Relaxed crystal structures

Ir2AsO5 (Immm), relaxed in r2SCAN+rVV10:
{"group": "Immm", "cell": {"a": 3.338, "b": 5.161, "c": 9.545}, "sites": [["Ir", "4i", 0, 0, 0.3688], ["As", "2a", 0, 0, 0], ["O", "2b", 0, 0.5, 0.5], ["O", "8l", 0, 0.2608, 0.1355]]}

Ir2AsO5 (C2/m), relaxed in r2SCAN+rVV10:
{"group": "I2/m", "cell": {"a": 9.779, "b": 3.13, "c": 12.076, "beta": 97.54}, "sites": [["Ir", "4i", 0.8472, 0, 0.1126], ["Ir", "4i", 0.6673, 0, 0.6508], ["As", "4i", 0.9233, 0, 0.3078], ["O", "4i", 0.472, 0, 0.6029], ["O", "4i", 0.2044, 0, 0.0564], ["O", "4i", 0.2127, 0, 0.6048], ["O", "4i", 0.4882, 0, 0.869], ["O", "4i", 0.1422, 0, 0.2564]]}

Ir2AsO5 (C2/m), relaxed in r2SCAN+rVV10:
{"group": "I2/m", "cell": {"a": 6.289, "b": 3.144, "c": 19.598, "beta": 91.28}, "sites": [["Ir", "4i", 0.244, 0, 0.0821], ["Ir", "4i", 0.2439, 0, 0.5807], ["As", "4i", 0.0579, 0, 0.1846], ["O", "4i", 0.5493, 0, 0.5656], ["O", "4i", 0.7013, 0, 0.0196], ["O", "4i", 0.9376, 0, 0.5977], ["O", "4i", 0.7914, 0, 0.1485], ["O", "4i", 0.5355, 0, 0.7317]]}

IrAsO4 (P21/c), relaxed in r2SCAN+rVV10:
{"group": "P2_1/c", "cell": {"a": 6, "b": 4.603, "c": 5.276, "beta": 124.98}, "sites": [["Ir", "2a", 0, 0, 0], ["As", "2b", 0.5, 0, 0], ["O", "4e", 0.1604, 0.352, 0.2771], ["O", "4e", 0.6275, 0.3144, 0.2939]]}

Ir2AsO5 (Immm), relaxed in r2SCAN+rVV10:
{"group": "Immm", "cell": {"a": 6.215, "b": 3.181, "c": 17.32}, "sites": [["Ir", "2a", 0, 0, 0], ["Ir", "2c", 0.5, 0.5, 0], ["Ir", "4j", 0.5, 0, 0.1805], ["As", "4j", 0.5, 0, 0.316], ["O", "4j", 0.5, 0, 0.0666], ["O", "4i", 0, 0, 0.1228], ["O", "4f", 0.1906, 0.5, 0], ["O", "8m", 0.2016, 0, 0.3329]]}

Ir2AsO5 (Pnma), relaxed in r2SCAN+rVV10:
{"group": "Pnma", "cell": {"a": 6.98, "b": 9.832, "c": 5.286}, "sites": [["Ir", "8d", 0.9099, 0.0581, 0.2499], ["As", "4c", 0.1936, 0.25, 0.8224], ["O", "4c", 0.8356, 0.25, 0.3881], ["O", "8d", 0.0209, 0.1204, 0.9092], ["O", "8d", 0.1595, 0.0475, 0.4316]]}

Ir2AsO5 (P21/c), relaxed in r2SCAN+rVV10:
{"group": "P2_1/c", "cell": {"a": 28.061, "b": 4.432, "c": 5.394, "beta": 95.93}, "sites": [["Ir", "4e", 0.0468, -0.0073, 0.8571], ["Ir", "4e", 0.2256, 0.0004, 0.3319], ["Ir", "4e", 0.4071, 0.0035, 0.809], ["Ir", "4e", 0.4886, 0.7554, 0.8712], ["As", "4e", 0.1365, 0.0014, 0.5973], ["As", "4e", 0.3151, 0.0034, 0.0687], ["O", "4e", 0.0166, 0.6888, 0.6379], ["O", "4e", 0.0783, 0.319, 0.0779], ["O", "4e", 0.111, 0.7186, 0.3458], ["O", "4e", 0.162, 0.2812, 0.8478], ["O", "4e", 0.1943, 0.6748, 0.1169], ["O", "4e", 0.2559, 0.3295, 0.5439], ["O", "4e", 0.2886, 0.7213, 0.8144], ["O", "4e", 0.3378, 0.2779, 0.3168], ["O", "4e", 0.3738, 0.6773, 0.5863], ["O", "4e", 0.4356, 0.3124, 0.0289]]}

Ir2AsO5 (P-1), relaxed in r2SCAN+rVV10:
{"group": "P-1", "cell": {"a": 31.539, "b": 4.506, "c": 5.467, "alpha": 90.19, "beta": 88.89, "gamma": 90.67}, "sites": [["Ir", "2i", 0.0408, 0.0037, 0.8278], ["Ir", "2i", 0.0408, 0.5036, 0.3278], ["Ir", "2i", 0.1224, 0.011, 0.4837], ["Ir", "2i", 0.1223, 0.511, -0.0161], ["Ir", "2i", 0.2039, 0.0189, 0.1384], ["Ir", "2i", 0.2039, 0.5173, 0.6397], ["Ir", "2i", 0.2859, 0.0132, 0.7957], ["Ir", "2i", 0.2853, 0.529, 0.2976], ["As", "2i", 0.3641, 0.0696, 0.3838], ["As", "2i", 0.3617, 0.5341, 0.9427], ["As", "2i", 0.4596, 0.0149, 0.0505], ["As", "2i", 0.4598, 0.5165, 0.4613], ["O", "2i", 0.0157, 0.6914, 0.6264], ["O", "2i", 0.0158, 0.8114, 0.1261], ["O", "2i", 0.0658, 0.3161, 0.0292], ["O", "2i", 0.0657, 0.1957, 0.5295], ["O", "2i", 0.0973, 0.6983, 0.2824], ["O", "2i", 0.0974, 0.8191, 0.782], ["O", "2i", 0.1473, 0.324, 0.6847], ["O", "2i", 0.1473, 0.2028, 0.1848], ["O", "2i", 0.1789, 0.7052, 0.9386], ["O", "2i", 0.179, 0.8268, 0.4381], ["O", "2i", 0.2289, 0.3326, 0.3395], ["O", "2i", 0.229, 0.2074, 0.8382], ["O", "2i", 0.2606, 0.7032, 0.5992], ["O", "2i", 0.2606, 0.8401, 0.099], ["O", "2i", 0.312, 0.3398, -0.0033], ["O", "2i", 0.3136, 0.2017, 0.4881], ["O", "2i", 0.3464, 0.7083, 0.257], ["O", "2i", 0.3434, 0.8249, 0.7704], ["O", "2i", 0.4614, 0.3991, 0.1432], ["O", "2i", 0.4621, 0.9003, 0.3678]]}

Ir2AsO5 (P2/m), relaxed in r2SCAN+rVV10:
{"group": "P2/m", "cell": {"a": 6.302, "b": 3.135, "c": 10.008, "beta": 103.36}, "sites": [["Ir", "2m", 0.1739, 0, 0.8346], ["Ir", "2n", 0.3226, 0.5, 0.1589], ["As", "2m", 0.233, 0, 0.4457], ["O", "2m", 0.0452, 0, 0.6336], ["O", "2m", 0.2928, 0, 0.0348], ["O", "2m", 0.3532, 0, 0.2915], ["O", "2n", 0.0103, 0.5, 0.1482], ["O", "2n", 0.3616, 0.5, 0.8205]]}

Ir2AsO5 (C2/m), relaxed in r2SCAN+rVV10:
{"group": "C2/m", "cell": {"a": 12.58, "b": 6.344, "c": 27.047, "beta": 110.97}, "sites": [["Ir", "2a", 0, 0, 0], ["Ir", "2b", 0, 0.5, 0], ["Ir", "4e", 0.25, 0.25, 0], ["Ir", "8j", 0.0923, 0.2502, 0.1249], ["Ir", "4i", 0.343, 0, 0.1251], ["Ir", "4i", 0.8431, 0, 0.1251], ["Ir", "4i", 0.1793, 0, 0.249], ["Ir", "4i", 0.6815, 0, 0.25], ["Ir", "8j", 0.4308, 0.2501, 0.2508], ["As", "8j", 0.3633, 0.212, 0.3555], ["As", "4i", 0.9703, 0, 0.4486], ["As", "8j", 0.2026, 0.256, 0.4487], ["O", "4i", 0.154, 0, -0.0009], ["O", "4i", 0.654, 0, -0.0009], ["O", "8j", 0.0381, 0.2499, 0.0477], ["O", "4i", 0.1892, 0, 0.1266], ["O", "4i", 0.6892, 0, 0.1264], ["O", "4i", 0.9961, 0, 0.1233], ["O", "4i", 0.4958, 0, 0.1231], ["O", "8j", 0.3052, 0.25, 0.0774], ["O", "8j", 0.3832, 0.2498, 0.1728], ["O", "4i", 0.3323, 0, 0.2464], ["O", "4i", 0.8326, 0, 0.2461], ["O", "4i", 0.0292, 0, 0.2544], ["O", "4i", 0.5295, 0, 0.2545], ["O", "8j", 0.1406, 0.2511, 0.202], ["O", "8j", 0.2261, 0.2462, 0.3011], ["O", "8j", 0.4674, 0.2516, 0.3288], ["O", "8j", 0.0606, 0.2204, 0.4489], ["O", "4i", 0.2429, 0, 0.434]]}

Ir2AsO5 (Pnma), relaxed in r2SCAN:
{"group": "Pnma", "cell": {"a": 7.007, "b": 9.87, "c": 5.321}, "sites": [["Ir", "8d", 0.9097, 0.0569, 0.2497], ["As", "4c", 0.1932, 0.25, 0.8284], ["O", "4c", 0.8353, 0.25, 0.3864], ["O", "8d", 0.0212, 0.1202, 0.9117], ["O", "8d", 0.1592, 0.0463, 0.4297]]}

Ir2AsO5 (P21/c), relaxed in r2SCAN+rVV10:
{"group": "P2_1/c", "cell": {"a": 29.907, "b": 4.494, "c": 5.582, "beta": 94.24}, "sites": [["Ir", "4e", 0.0428, 0, 0.1832], ["Ir", "4e", 0.1284, 0.0003, 0.5482], ["Ir", "4e", 0.2145, 0.5052, 0.412], ["Ir", "4e", 0.3037, 0.0246, 0.2705], ["As", "4e", 0.3449, 0.6291, 0.1163], ["As", "4e", 0.4461, 0.5676, 0.6325], ["O", "4e", 0.0167, 0.1927, 0.8807], ["O", "4e", 0.0688, 0.6927, 0.9855], ["O", "4e", 0.1023, 0.1932, 0.2464], ["O", "4e", 0.1545, 0.6952, 0.3503], ["O", "4e", 0.188, 0.1951, 0.6116], ["O", "4e", 0.2423, 0.696, 0.7138], ["O", "4e", 0.2723, 0.1739, 0.9543], ["O", "4e", 0.3545, 0.1873, 0.7936], ["O", "4e", 0.4001, 0.6763, 0.0429], ["O", "4e", 0.4732, 0.6954, 0.3698]]}

AsO (P21/c), relaxed in r2SCAN+rVV10:
{"group": "P2_1/c", "cell": {"a": 5.926, "b": 4.977, "c": 4.538, "beta": 103.06}, "sites": [["As", "4e", 0.2239, 0.0267, 0.0776], ["O", "4e", 0.232, 0.1253, 0.4617]]}
